Relaxed point defects in Ho2Ge2O7 (P41212)

Each is one defect in a periodic cell, named by the atoms that it adds and removes. Nearby atoms may have rearranged, and its site needn't be the most stable one. Unless it was free, the lattice is the bulk crystal's, which may come from another functional.

Ge in place of one O atom (Ge17Ho16O55, charge -4), relaxed in r2SCAN:
88
Lattice="6.7779 6.7779 0 -6.7779 6.7779 0 0 0 12.3509" pbc="T T T"
O 2.015 8.945 0.054
O -4.525 5.276 0.428
O 2.216 5.728 0.514
O -0.44 11.382 0.794
O -0.503 4.542 0.902
Ge 0.769 12.736 1.25
Ho -2.576 5.848 1.445
Ge 0.699 5.775 1.404
Ho 4.295 5.841 1.431
O -0.462 7.081 1.465
Ge -4.008 9.289 1.612
Ho -0.898 2.436 1.723
Ge 2.724 9.237 1.662
Ho -0.798 9.278 1.713
O 6.128 7.003 1.766
O -2.854 3.708 1.904
O -2.709 10.536 2.246
O -2.843 7.919 2.32
O 3.742 7.902 2.267
O 1.23 9.286 2.603
O 1.263 2.585 2.696
O -5.305 5.641 2.932
O 1.408 5.574 3.039
O -2.304 5.616 3.683
O 4.362 5.736 3.674
O -1.024 9.737 4.044
O -1.091 2.95 4.051
Ge -2.408 10.869 4.298
Ho -2.353 7.704 4.507
Ho 4.421 7.694 4.55
Ge -2.346 4.108 4.566
Ge -5.719 6.116 4.602
O -0.198 0.556 4.691
Ge 1.071 6.139 4.685
O -0.197 7.341 4.695
O -3.585 9.624 4.714
O 3.161 9.684 4.665
Ho 1.027 2.54 4.779
Ho 1.013 9.335 4.825
O -4.435 7.202 5.236
O 2.315 7.254 5.339
O 0.984 4.651 5.595
O 1.005 11.428 5.577
O 4.675 4.763 6.008
O -2.019 4.716 6.219
O -2.143 7.744 6.786
O 4.593 7.755 6.785
O 0.38 2.34 7.061
O 0.451 9.094 7.077
O -6.288 6.571 7.517
Ho -4.282 7.753 7.475
O 2.785 3.154 7.588
Ge 4.041 4.377 7.604
Ho 2.533 7.759 7.639
Ge -0.694 1.066 7.713
O 0.547 6.572 7.716
Ge -0.665 7.844 7.716
O 2.853 9.912 7.715
Ge -2.721 4.402 7.837
Ho 0.834 4.396 7.833
Ho 0.823 11.21 7.923
O 2.972 5.642 8.326
O -3.903 5.658 8.303
O -1.293 10.961 8.573
O -1.222 4.448 8.744
O -1.234 1.478 9.351
O -1.186 8.146 9.379
O -4.133 7.944 9.582
O 2.575 7.897 9.864
O 1.107 3.825 9.991
O 1.08 10.309 10.064
O 0.211 12.692 10.214
O -3.178 3.983 10.477
Ho -4.41 5.904 10.618
Ge 2.288 2.548 10.666
Ho 2.489 5.794 10.656
Ge 2.483 9.424 10.747
O 3.585 3.779 10.753
Ho -0.99 10.936 10.829
O 0.298 6.201 10.943
Ho -1.013 4.049 10.968
Ge -0.97 7.411 10.999
Ge 5.93 7.432 10.988
O 4.603 6.18 11.42
O -2.284 6.313 11.512
O -1.005 8.925 11.894
O -1.806 2.225 11.95
Ge 1.046 1.483 12.338

Ge in place of one O atom (Ge17Ho16O55, charge +3, atomic moments summing to 0.8 μB), loosely relaxed in r2SCAN:
88
Lattice="6.7779 6.7779 0 -6.7779 6.7779 0 0 0 12.3509" pbc="T T T"
O 2.172 5.783 0.511
O -4.649 5.783 0.56
O -0.468 4.473 0.903
O -0.47 11.28 0.89
O -0.532 7.085 1.078
Ge 0.651 5.776 1.358
Ho 4.248 5.799 1.416
O -2.895 3.58 1.505
Ho -2.652 5.72 1.485
Ge 2.69 9.076 1.539
Ge 0.661 12.521 1.503
O 6.239 7.006 1.586
Ge -4.088 9.161 1.616
O -2.892 10.434 1.643
Ho -0.858 2.382 1.722
Ho -0.89 9.276 1.717
O -2.952 7.879 2.191
O 3.815 7.865 2.218
O 1.215 9.113 2.501
O 1.215 2.415 2.557
O 1.159 5.583 3.047
O 1.329 12.117 3.124
O 4.332 5.579 3.629
O -2.38 5.589 3.694
O -1.072 2.988 3.983
O -1.091 9.719 3.983
Ho -2.544 7.709 4.414
Ho 4.408 7.645 4.462
Ge -2.36 10.87 4.545
O -0.222 0.547 4.644
Ge -2.289 4.116 4.643
O -3.667 9.706 4.553
Ho 0.98 2.536 4.749
Ge -5.755 6.104 4.716
Ge 1.09 6.103 4.711
Ho 1.089 9.476 4.673
O 3.222 9.686 4.711
O -0.283 7.264 4.965
O -4.494 7.24 5.288
O 2.308 7.248 5.29
O 1 4.67 5.699
O 1.013 11.417 5.675
O -2.002 11.512 6.163
O -1.903 4.767 6.271
O -2.239 8.081 6.591
O 4.696 7.757 6.685
Ge -0.563 7.649 6.793
O 0.651 8.972 6.917
O 0.489 2.256 7.075
Ho 2.726 7.863 7.535
Ho -4.21 7.758 7.6
Ge -0.635 0.982 7.665
O -6.214 6.504 7.716
O 2.915 3.136 7.808
Ge 4.111 4.421 7.776
O 3.007 9.968 7.843
Ho 1.026 4.188 7.856
Ge -2.65 4.519 7.869
Ho 0.867 11.115 7.864
O 2.908 5.688 8.278
O -3.814 5.731 8.402
O -1.198 11.132 8.717
O -1.119 4.785 8.817
Ge -0.189 6.545 9.005
O -1.328 1.406 9.264
O -1.34 7.76 9.587
O 2.293 7.945 9.704
O -4.362 7.983 9.81
O 1.056 3.794 10.137
O 1.082 10.597 10.138
O -3.128 3.832 10.608
Ge 2.344 9.441 10.646
Ge 2.368 2.698 10.722
O 3.605 3.944 10.707
Ho -4.382 5.915 10.692
Ho 2.474 5.898 10.676
O 0.241 13.022 10.829
O 0.203 6.226 10.89
Ge 5.77 7.457 10.88
Ho -0.995 11.04 10.932
Ho -1.028 4.123 11.062
O 4.489 6.34 11.447
Ge -1.109 7.413 11.415
O -2.342 6.159 11.641
O -0.98 2.116 11.869
O -1.185 9.069 11.907
O 2.048 2.052 12.347
O 2.059 8.73 12.26

Ge in place of one O atom (Ge17Ho16O55, charge +1, atomic moments summing to 0.7 μB), loosely relaxed in r2SCAN:
88
Lattice="6.7779 6.7779 0 -6.7779 6.7779 0 0 0 12.3509" pbc="T T T"
O -4.631 5.766 0.525
O 2.203 5.798 0.561
O -0.459 4.475 0.904
O -0.466 11.275 0.89
Ho -2.609 5.748 1.448
Ge 0.652 5.794 1.373
Ho 4.257 5.801 1.422
O -0.575 7.061 1.371
O 6.245 7.024 1.521
Ge 0.671 12.536 1.452
O -2.892 3.599 1.55
Ge 2.685 9.106 1.598
Ge -4.111 9.179 1.618
O -2.895 10.434 1.643
Ho -0.881 2.404 1.717
Ho -0.891 9.246 1.727
O -3.003 7.882 2.175
O 3.819 7.871 2.23
O 1.204 9.13 2.539
O 1.186 2.417 2.552
O 1.213 5.499 3.059
O 1.325 12.183 3.081
O -2.432 5.581 3.645
O 4.355 5.585 3.642
O -1.099 3.003 4.001
O -1.114 9.713 3.967
Ho -2.573 7.687 4.377
Ho 4.364 7.662 4.496
O -3.7 9.723 4.506
Ge -2.373 10.861 4.54
O -0.265 0.564 4.631
Ge -2.345 4.132 4.636
O 3.181 9.675 4.622
Ge -5.799 6.115 4.682
Ge 1.044 6.083 4.696
Ho 1.041 9.43 4.726
Ho 0.954 2.552 4.758
O -0.324 7.245 4.882
O -4.54 7.247 5.261
O 2.267 7.228 5.291
O 0.94 11.422 5.621
O 0.973 4.665 5.716
O -2.076 4.854 6.232
O -2.013 11.468 6.169
O -2.309 8.123 6.501
O 4.643 7.751 6.73
Ge -0.665 7.561 6.766
O 0.515 8.957 6.871
O 0.489 2.249 7.053
Ho -4.186 7.665 7.584
Ho 2.62 7.822 7.577
Ge -0.65 0.999 7.664
O -6.237 6.5 7.7
O 2.753 9.93 7.677
O 2.924 3.072 7.845
Ge 4.13 4.351 7.791
Ho 0.866 11.087 7.82
Ho 1.047 4.181 7.88
Ge -2.605 4.288 7.914
O 2.973 5.631 8.299
O -3.783 5.626 8.399
O -1.181 11.068 8.733
O -0.942 4.977 8.85
Ge 0.031 6.6 8.872
O -1.226 1.451 9.293
O -1.15 7.826 9.5
O -4.287 7.967 9.811
O 2.549 7.979 9.793
O 1.104 3.782 10.154
O 1.113 10.575 10.151
Ho -4.355 5.891 10.643
Ge 2.409 2.683 10.723
O -3.093 3.881 10.682
Ho 2.439 5.911 10.68
Ge 2.402 9.467 10.707
O 3.631 3.941 10.753
O 0.257 13.029 10.844
Ge 5.781 7.47 10.903
Ho -0.969 11.04 10.937
Ho -0.961 4.202 11.019
O 0.257 6.27 11.172
Ge -1.081 7.445 11.266
O 4.506 6.333 11.451
O -2.34 6.248 11.603
O -0.991 2.155 11.863
O -1.159 9.045 11.92
O 2.036 2.06 12.345
O 2.03 8.801 12.322

Ge in place of one O atom (Ge17Ho16O55, charge +5, atomic moments summing to 0.8 μB), loosely relaxed in r2SCAN:
88
Lattice="6.7779 6.7779 0 -6.7779 6.7779 0 0 0 12.3509" pbc="T T T"
Ge 0.97 0.973 0.006
O 2.169 5.822 0.546
O -4.713 6.165 0.557
O -0.477 4.481 0.869
O -0.397 11.263 0.907
O -0.271 0.326 1.328
Ho 4.2 5.817 1.36
Ho -2.502 5.863 1.422
O -2.971 3.696 1.51
Ge 0.692 5.709 1.478
O -0.515 6.973 1.529
O -2.808 10.426 1.492
Ge 2.67 9.132 1.606
Ge 0.709 12.396 1.645
Ho -0.809 9.114 1.664
Ho -1.013 2.556 1.783
O 3.899 7.924 2.157
O 1.194 2.341 2.251
O -2.863 7.903 2.321
Ge -3.866 9.365 2.342
O 1.219 9.197 2.568
O 1.352 5.302 3.086
O -5.312 5.392 3.181
O -2.385 5.527 3.606
O 4.468 5.576 3.567
O -1.098 2.972 3.966
O -1.117 9.665 3.987
O -3.721 9.756 4.155
Ho -2.297 7.508 4.54
Ho 4.357 7.63 4.505
Ge -2.308 10.869 4.483
O -0.22 0.537 4.604
Ge -2.39 4.079 4.578
O 3.158 9.626 4.615
Ge 1.084 6.05 4.693
O -0.179 7.257 4.661
Ho 0.894 2.538 4.786
Ge -5.734 6.116 4.78
Ho 0.99 9.297 4.784
O 2.325 7.191 5.284
O -4.472 7.274 5.329
O 1.066 4.573 5.647
O 0.923 11.401 5.664
O 4.548 4.552 6.173
O -2.007 4.78 6.172
O 4.622 7.7 6.686
O -2.205 7.844 6.704
O 0.494 2.307 7.016
O 0.413 9.104 7.062
Ge -0.662 1.045 7.57
Ho -4.24 7.671 7.563
Ho 2.518 7.768 7.565
O -6.242 6.558 7.743
O 0.48 6.599 7.687
Ge -0.725 7.864 7.655
O 2.85 9.936 7.728
Ge -2.699 4.389 7.767
Ho 0.735 4.481 7.811
Ho 0.856 11.134 7.845
Ge 4.093 4.471 7.864
O 2.978 3.06 8.188
O -3.805 5.679 8.385
O 2.888 5.662 8.363
O -1.249 4.39 8.737
O -1.2 11.247 8.779
O -1.38 1.469 9.172
O -1.464 8.14 9.264
O 2.421 7.998 9.779
Ge 2.59 2.908 10.002
O 1.128 3.914 10.031
O -4.431 7.968 10.074
O 1.147 10.677 10.193
Ho -4.223 5.77 10.568
Ho 2.338 5.969 10.686
Ge 5.624 7.486 10.705
Ge 2.357 9.448 10.743
O -3.081 3.809 10.84
O 0.198 6.262 10.818
O 3.651 3.967 10.852
Ho -0.914 4.275 10.923
Ge -1.065 7.471 10.87
O -6.447 6.508 11.025
Ho -0.96 10.974 10.986
O 4.488 6.38 11.441
O -2.296 6.304 11.477
O -0.613 2.064 11.797
O -0.952 8.946 11.805
O 1.996 8.768 12.349

Ge in place of one O atom (Ge17Ho16O55, charge -1, atomic moments summing to 0.6 μB), loosely relaxed in r2SCAN:
88
Lattice="6.7779 6.7779 0 -6.7779 6.7779 0 0 0 12.3509" pbc="T T T"
O -4.623 5.52 0.51
O 2.184 5.716 0.464
O -0.447 4.46 0.872
O -0.486 11.241 0.867
Ge 0.696 5.74 1.388
Ho -2.55 5.792 1.43
Ho 4.21 5.766 1.439
O -0.517 7.002 1.427
Ge 0.67 12.474 1.451
O 6.21 6.946 1.632
Ge 2.719 9.154 1.629
Ho -0.833 2.386 1.728
O -2.824 3.618 1.655
Ge -4.035 9.118 1.742
Ho -0.861 9.169 1.734
O -2.822 10.408 1.808
O 3.801 7.86 2.23
O -2.85 7.859 2.374
O 1.226 9.221 2.55
O 1.232 2.575 2.711
O 1.462 5.582 2.996
O -5.368 5.457 3.065
O -2.348 5.547 3.632
O 4.362 5.576 3.662
O -1.095 2.909 4.006
O -1.058 9.75 4.011
Ho 4.396 7.631 4.51
Ge -2.344 4.063 4.556
Ge 1.066 6.12 4.64
O -0.204 7.323 4.621
Ho -2.363 7.617 4.556
O 3.161 9.642 4.613
Ge -2.351 10.854 4.565
O -0.217 0.519 4.686
Ge -5.736 6.085 4.692
O -3.582 9.613 4.7
Ho 1.009 2.524 4.819
Ho 1.006 9.314 4.772
O -4.458 7.187 5.279
O 2.309 7.227 5.304
O 0.962 4.636 5.558
O 0.994 11.384 5.626
O -2.033 4.75 6.172
O 4.764 4.769 6.173
O 4.608 7.772 6.726
O -2.141 7.74 6.79
O 0.449 9.087 7.043
O 0.411 2.321 7.067
Ho -4.255 7.787 7.527
O 2.838 3.197 7.648
Ho 2.535 7.784 7.574
Ge -0.69 1.044 7.66
O -6.258 6.561 7.661
O 0.545 6.574 7.727
Ge -0.658 7.845 7.708
O 2.866 9.938 7.736
Ge -2.713 4.434 7.791
Ho 0.843 4.415 7.792
Ge 4.077 4.428 7.784
Ho 0.858 11.174 7.842
O -3.866 5.683 8.343
O 2.974 5.721 8.338
O -1.229 4.429 8.714
O -1.199 11.141 8.683
O -1.306 1.418 9.29
O -1.193 8.241 9.353
O -4.197 8.008 9.636
O 2.451 8.004 9.797
O 1.084 3.928 9.973
O 1.085 10.578 10.12
O 3.633 3.957 10.534
Ge 2.346 2.742 10.601
Ho -4.39 5.947 10.62
Ho 2.394 5.918 10.615
O -3.159 3.958 10.696
Ge 2.381 9.497 10.719
O 0.17 12.986 10.717
Ho -0.984 4.223 10.915
O 0.226 6.259 10.918
Ge 5.7 7.448 10.902
Ho -1.009 10.986 10.906
Ge -1.036 7.473 10.961
O -2.317 6.33 11.474
O 4.466 6.286 11.479
O -1.277 2.153 11.843
O -1.063 8.961 11.884
Ge 1.515 1.524 12.346
O 2.064 8.844 12.349

Ge in place of one O atom (Ge17Ho16O55, charge -3, atomic moments summing to 0.8 μB), loosely relaxed in r2SCAN:
88
Lattice="6.7779 6.7779 0 -6.7779 6.7779 0 0 0 12.3509" pbc="T T T"
Ge 1.293 1.516 0.018
O 2.055 8.858 0.021
O -4.582 5.31 0.469
O 2.192 5.762 0.504
O -0.453 11.33 0.837
O -0.507 4.538 0.89
Ho -2.562 5.799 1.424
Ge 0.688 5.774 1.405
Ho 4.269 5.782 1.399
Ge 0.741 12.615 1.367
O -0.489 7.064 1.487
Ge 2.723 9.178 1.638
Ho -0.842 2.412 1.684
Ge -4.076 9.137 1.681
Ho -0.84 9.24 1.691
O -2.829 3.642 1.768
O 6.177 6.968 1.76
O -2.808 10.426 1.822
O -2.867 7.874 2.34
O 3.755 7.857 2.261
O 1.228 9.269 2.569
O 1.244 2.523 2.751
O 1.385 5.529 3.034
O -5.309 5.566 3.012
O 4.321 5.603 3.643
O -2.314 5.572 3.654
O -1.089 2.925 4.034
O -1.048 9.774 3.994
Ho 4.41 7.649 4.502
Ho -2.36 7.652 4.509
Ge -2.359 10.874 4.52
Ge -2.338 4.08 4.565
O 3.166 9.659 4.638
O -0.222 0.521 4.718
Ge -5.727 6.105 4.663
Ge 1.063 6.132 4.67
O -0.199 7.346 4.677
O -3.577 9.633 4.692
Ho 1.007 2.539 4.829
Ho 1.013 9.338 4.789
O -4.445 7.212 5.249
O 2.32 7.238 5.31
O 0.978 4.651 5.594
O 1.016 11.406 5.613
O 4.759 4.797 6.127
O -2.035 4.75 6.198
O 4.599 7.789 6.749
O -2.145 7.772 6.759
O 0.392 2.349 7.076
O 0.448 9.112 7.059
O -6.293 6.571 7.523
Ho -4.271 7.775 7.491
O 2.801 3.192 7.577
Ho 2.543 7.786 7.609
Ge -0.697 1.074 7.704
Ge 4.051 4.405 7.71
O 0.544 6.588 7.687
Ge -0.666 7.859 7.693
O 2.857 9.939 7.739
Ge -2.727 4.436 7.817
Ho 0.825 4.419 7.831
Ho 0.83 11.211 7.92
O -3.888 5.688 8.335
O 2.983 5.693 8.347
O -1.267 10.993 8.644
O -1.241 4.446 8.739
O -1.225 1.486 9.345
O -1.253 8.133 9.34
O -4.193 8.01 9.575
O 2.559 7.947 9.826
O 1.113 3.879 9.973
O 1.044 10.349 10.057
O 0.214 12.788 10.328
Ge 2.311 2.642 10.65
O -3.198 4.005 10.627
O 3.605 3.871 10.72
Ho 2.476 5.87 10.66
Ho -4.387 5.993 10.659
Ge 2.427 9.457 10.732
Ho -1.004 4.093 10.948
O 0.286 6.227 10.9
Ho -0.996 10.977 10.877
Ge -0.982 7.432 10.963
Ge 5.92 7.477 10.996
O 4.6 6.228 11.459
O -2.277 6.332 11.514
O -1.647 2.194 11.914
O -0.985 8.938 11.863

Ge in place of one Ho atom (Ge17Ho15O56, charge +1), loosely relaxed in r2SCAN:
88
Lattice="6.7779 6.7779 0 -6.7779 6.7779 0 0 0 12.3509" pbc="T T T"
O -4.716 8.779 0.008
O -4.686 5.659 0.509
O 2.115 5.808 0.563
O -0.56 4.691 0.937
O -0.473 11.153 1.02
Ho 4.201 5.729 1.373
Ho -2.648 5.768 1.436
Ge 0.588 5.97 1.452
O 6.231 6.973 1.506
Ge 2.684 9.092 1.521
Ge 0.67 12.484 1.527
O -2.883 3.576 1.569
O -0.672 7.319 1.622
Ge -0.714 9.327 1.612
O -2.608 10.079 1.557
Ho -0.838 2.443 1.665
Ge -4.059 9.025 1.651
O 3.759 7.815 2.174
O 1.083 9.227 2.341
O -3.363 7.601 2.396
O 1.224 2.629 2.508
O 1.286 5.617 3.046
O 1.37 12.142 3.117
O -2.338 5.493 3.621
O 4.334 5.502 3.558
O -1.04 9.681 3.637
O -1.103 2.873 3.967
Ge -2.312 10.768 4.424
Ge -2.363 4.01 4.547
Ho -2.404 7.537 4.504
Ho 4.379 7.594 4.455
O -3.564 9.563 4.542
O 3.121 9.597 4.5
O -0.211 0.498 4.612
Ho 1.007 2.51 4.746
Ge -5.734 6.062 4.733
Ge 1.002 6.114 4.721
Ho 0.97 9.292 4.715
O -0.251 7.335 4.757
O -4.471 7.176 5.339
O 2.296 7.216 5.282
O 0.981 4.6 5.602
O 0.982 11.334 5.624
O -1.925 11.34 6.077
O -2.067 4.693 6.166
O 4.614 7.709 6.67
O -2.154 7.733 6.833
O 0.419 2.299 7.031
O 0.446 9.067 7.034
Ho 2.541 7.764 7.548
Ge -0.693 1.021 7.622
Ho -4.263 7.767 7.588
O 2.857 3.159 7.701
Ge 4.093 4.402 7.703
O -6.259 6.534 7.654
Ge -2.697 4.43 7.816
Ho 0.867 4.382 7.834
O 0.525 6.562 7.821
Ge -0.667 7.853 7.755
O 2.88 9.931 7.782
Ho 0.864 11.146 7.837
O 2.982 5.674 8.316
O -3.831 5.692 8.4
O -1.206 4.406 8.74
O -1.229 11.154 8.689
O -1.342 1.352 9.253
O -1.156 8.334 9.445
O 2.45 7.997 9.743
O -4.382 8.039 9.795
O 1.107 10.61 10.125
O 1.112 3.891 10.161
Ge 2.406 9.496 10.65
Ho -4.393 5.959 10.671
Ho 2.397 5.966 10.665
Ge 2.354 2.73 10.753
O -3.14 3.965 10.773
O 0.206 13.017 10.847
O 3.633 3.928 10.862
Ho -0.98 4.305 10.948
Ge 5.747 7.487 10.886
Ho -0.978 11.025 10.878
O 0.236 6.318 11.038
Ge -0.999 7.555 11.05
O 4.48 6.358 11.485
O -2.337 6.473 11.527
O -0.931 2.21 11.806
O -0.828 9.04 12.054
O 2.138 8.717 12.236

Ge in place of one Ho atom (Ge17Ho15O56, charge -1), loosely relaxed in r2SCAN:
88
Lattice="6.7779 6.7779 0 -6.7779 6.7779 0 0 0 12.3509" pbc="T T T"
O -4.627 5.714 0.507
O 2.162 5.88 0.526
O -0.479 11.271 0.828
O -0.419 4.472 0.853
Ho 4.241 5.743 1.412
Ho -2.576 5.818 1.427
Ge 0.677 5.762 1.446
O -0.563 7.011 1.432
O 6.271 7.01 1.503
O -3.048 10.457 1.549
Ge 0.669 12.489 1.45
O -2.86 3.636 1.574
Ge -4.127 9.117 1.622
Ge -0.719 9.088 1.55
Ge 2.724 9.127 1.591
Ho -0.872 2.395 1.668
O 3.852 7.871 2.197
O -3.253 7.732 2.296
O 1.146 2.471 2.531
O 1.211 9.134 2.477
O 1.331 5.456 3.075
O 1.314 12.148 3.084
O -2.366 5.575 3.635
O 4.367 5.578 3.613
O -1.115 2.937 3.967
O -1.104 9.763 4.247
Ho -2.378 7.734 4.429
Ge -2.367 4.083 4.546
Ho 4.376 7.636 4.485
O -3.668 9.694 4.598
O 3.139 9.654 4.573
Ge -2.393 10.902 4.593
O -0.231 0.519 4.673
Ho 0.972 2.541 4.734
Ge -5.73 6.096 4.696
Ge 1.018 6.103 4.704
O -0.231 7.321 4.667
Ho 0.958 9.327 4.712
O -4.467 7.236 5.267
O 2.299 7.214 5.29
O 0.949 4.615 5.63
O 1.02 11.403 5.65
O -2.034 4.705 6.184
O 4.599 4.911 6.186
O -2.174 7.76 6.71
O 4.6 7.826 6.7
O 0.444 2.312 7.045
O 0.45 9.086 7.05
Ho -4.249 7.783 7.547
Ge -0.688 1.047 7.62
Ge -0.69 7.831 7.638
Ho 2.52 7.779 7.561
O -6.257 6.558 7.657
O 0.513 6.556 7.676
O 2.861 3.174 7.752
Ge -2.704 4.424 7.807
Ho 0.85 4.392 7.844
Ge 4.055 4.455 7.813
O 2.855 9.943 7.79
Ho 0.86 11.17 7.847
O -3.825 5.704 8.372
O 2.923 5.706 8.412
O -1.212 4.373 8.727
O -1.219 11.157 8.709
O 5.421 8.125 9.246
O -1.305 8.17 9.288
O -4.367 8.005 9.758
O 2.402 8 9.772
O 1.091 3.821 10.144
O 1.098 10.619 10.128
Ge 2.357 2.691 10.726
O -3.146 3.944 10.723
Ho -4.377 5.949 10.668
Ho 2.405 5.935 10.679
Ge 2.377 9.496 10.686
O 3.628 3.901 10.761
O 0.236 6.231 10.814
O 0.234 13.033 10.8
Ho -0.986 4.251 10.944
Ge -0.997 7.468 10.906
Ge 5.745 7.462 10.87
Ho -0.98 11.016 10.951
O 4.485 6.336 11.455
O -2.299 6.377 11.471
O -0.985 2.171 11.796
O -0.832 8.949 11.844
O -4.726 8.728 12.317
O 2.133 8.796 12.298
